Relaxed structures: P4/nmm BiOCl(001) on R-3m LaCuO2(01-12)

3 cells of BiOCl(001) on 2 of LaCuO2(01-12), with [100] along [2-1-10]; the film is strained by +3.7% and −1.6% in the plane and −1.1% along its normal. The learned potential PET-MAD placed the film on the substrate, for up to three pairs of terminations. DFT then relaxed up to 6 Å on each side of the interface, with the rest of the substrate held and the rest of the film rigid, and the same atoms of each slab alone.

The interface (18 Bi, 18 Cl, 12 Cu, 12 La and 42 O atoms), relaxed in r2SCAN+rVV10:
102
Lattice="3.8319 0 0 0 12.1079 0 0 0 51.84" pbc="T T F"
O 0.004 4.649 6.779
O 0.004 10.703 6.779
La 1.919 5.849 7.263
La 1.919 11.903 7.263
Cu 0.006 2.964 7.355
Cu 0.006 9.018 7.355
O 0.005 1.242 7.859
O 0.005 7.296 7.859
O 1.921 5.856 9.613
O 1.921 11.91 9.613
La 0 1.182 10.257
Cu 1.92 4.185 10.283
La 0 7.236 10.257
Cu 1.92 10.239 10.283
O 1.917 2.508 10.928
O 1.917 8.562 10.928
O 0 1.064 12.691
O 0 7.118 12.691
La 1.916 2.416 13.349
Cu 0 5.443 13.349
La 1.916 8.47 13.349
Cu 0 11.497 13.349
O 0 3.768 14.006
O 0 9.822 14.006
O 1.916 2.276 15.78
O 1.916 8.33 15.78
Cu 1.916 0.602 16.438
La 0 3.628 16.438
Cu 1.916 6.655 16.438
La 0 9.682 16.438
O 1.916 4.981 17.095
O 1.916 11.034 17.095
O 3.831 3.469 18.856
O 3.831 9.542 18.887
Cu 3.831 1.807 19.496
Cu 3.831 7.857 19.513
La 1.915 4.799 19.554
La 1.915 10.872 19.555
O 3.831 6.17 20.149
O 3.831 0.157 20.179
O 1.915 4.615 21.98
O 1.915 10.985 22.036
Cu 1.915 9.205 22.366
La 3.831 6.162 22.521
La 3.831 0.284 22.558
O 1.915 7.446 22.64
Cu 1.915 2.994 22.771
O 1.914 1.397 23.66
Cl 3.829 3.765 25.12
Cl 3.829 7.501 25.326
Cl 3.829 11.37 25.291
Bi 1.913 1.49 26.301
Bi 1.913 5.538 26.676
Bi 1.913 9.467 26.663
O 3.829 1.483 27.645
O 1.914 3.482 27.704
O 1.913 11.553 27.703
O 3.829 5.502 27.903
O 1.913 7.523 27.892
O 3.829 9.524 27.882
Bi 3.829 11.62 28.941
Bi 3.829 3.414 28.962
Bi 3.829 7.517 29.18
Cl 1.913 1.468 30.35
Cl 1.913 5.504 30.35
Cl 1.913 9.54 30.35
Cl 0.001 3.485 32.497
Cl 0.001 7.521 32.497
Cl 0.001 11.557 32.497
Bi 1.917 1.468 33.812
Bi 1.917 5.503 33.812
Bi 1.917 9.54 33.812
O 1.914 3.485 35.036
O 1.914 7.521 35.036
O 1.914 11.557 35.036
O 0.001 1.467 35.078
O 0.001 5.503 35.078
O 0.001 9.539 35.078
Bi 3.83 3.486 36.303
Bi 3.83 7.522 36.303
Bi 3.83 11.558 36.303
Cl 1.913 1.468 37.617
Cl 1.913 5.504 37.617
Cl 1.913 9.54 37.617
Cl 0.001 3.485 39.764
Cl 0.001 7.521 39.764
Cl 0.001 11.557 39.764
Bi 1.916 1.474 41.085
Bi 1.916 5.51 41.085
Bi 1.916 9.546 41.085
O 0 1.473 42.345
O 1.916 3.488 42.295
O 0 5.509 42.345
O 1.916 7.524 42.295
O 0 9.545 42.345
O 1.916 11.56 42.295
Bi 3.829 3.481 43.559
Bi 3.829 7.517 43.559
Bi 3.829 11.553 43.559
Cl 1.916 1.478 44.918
Cl 1.916 5.514 44.918
Cl 1.916 9.55 44.918

The strained slab of P4/nmm BiOCl(001) alone (18 Bi, 18 Cl and 18 O atoms), relaxed in r2SCAN+rVV10:
54
Lattice="3.8319 0 0 0 12.1079 0 0 0 33.6" pbc="T T F"
Cl 3.83 3.498 6.94
Cl 3.83 7.533 6.94
Cl 3.83 11.569 6.94
Bi 1.91 1.473 8.298
Bi 1.91 5.509 8.298
Bi 1.91 9.545 8.298
O 1.913 3.496 9.513
O 1.913 7.532 9.513
O 1.913 11.568 9.513
O 3.829 1.474 9.56
O 3.829 5.51 9.56
O 3.829 9.546 9.56
Bi 3.829 3.497 10.771
Bi 3.829 7.533 10.771
Bi 3.829 11.569 10.771
Cl 1.915 1.471 12.092
Cl 1.915 5.507 12.092
Cl 1.915 9.543 12.092
Cl 0.002 3.489 14.239
Cl 0.002 7.525 14.239
Cl 0.002 11.561 14.239
Bi 1.918 1.471 15.554
Bi 1.918 5.507 15.554
Bi 1.918 9.543 15.554
O 0.003 1.471 16.821
O 1.915 3.488 16.779
O 0.003 5.507 16.821
O 1.915 7.524 16.779
O 0.003 9.543 16.821
O 1.915 11.56 16.779
Bi 3.831 3.49 18.045
Bi 3.831 7.525 18.045
Bi 3.831 11.561 18.045
Cl 1.915 1.471 19.36
Cl 1.915 5.507 19.36
Cl 1.915 9.543 19.36
Cl 0.002 3.489 21.507
Cl 0.002 7.525 21.507
Cl 0.002 11.561 21.507
Bi 1.917 1.477 22.827
Bi 1.917 5.513 22.827
Bi 1.917 9.549 22.827
O 1.917 3.492 24.038
O 1.917 7.528 24.038
O 1.917 11.563 24.038
O 0.001 1.477 24.087
O 0.001 5.513 24.087
O 0.001 9.549 24.087
Bi 3.83 3.485 25.302
Bi 3.83 7.52 25.302
Bi 3.83 11.556 25.302
Cl 1.918 1.482 26.66
Cl 1.918 5.518 26.66
Cl 1.918 9.554 26.66
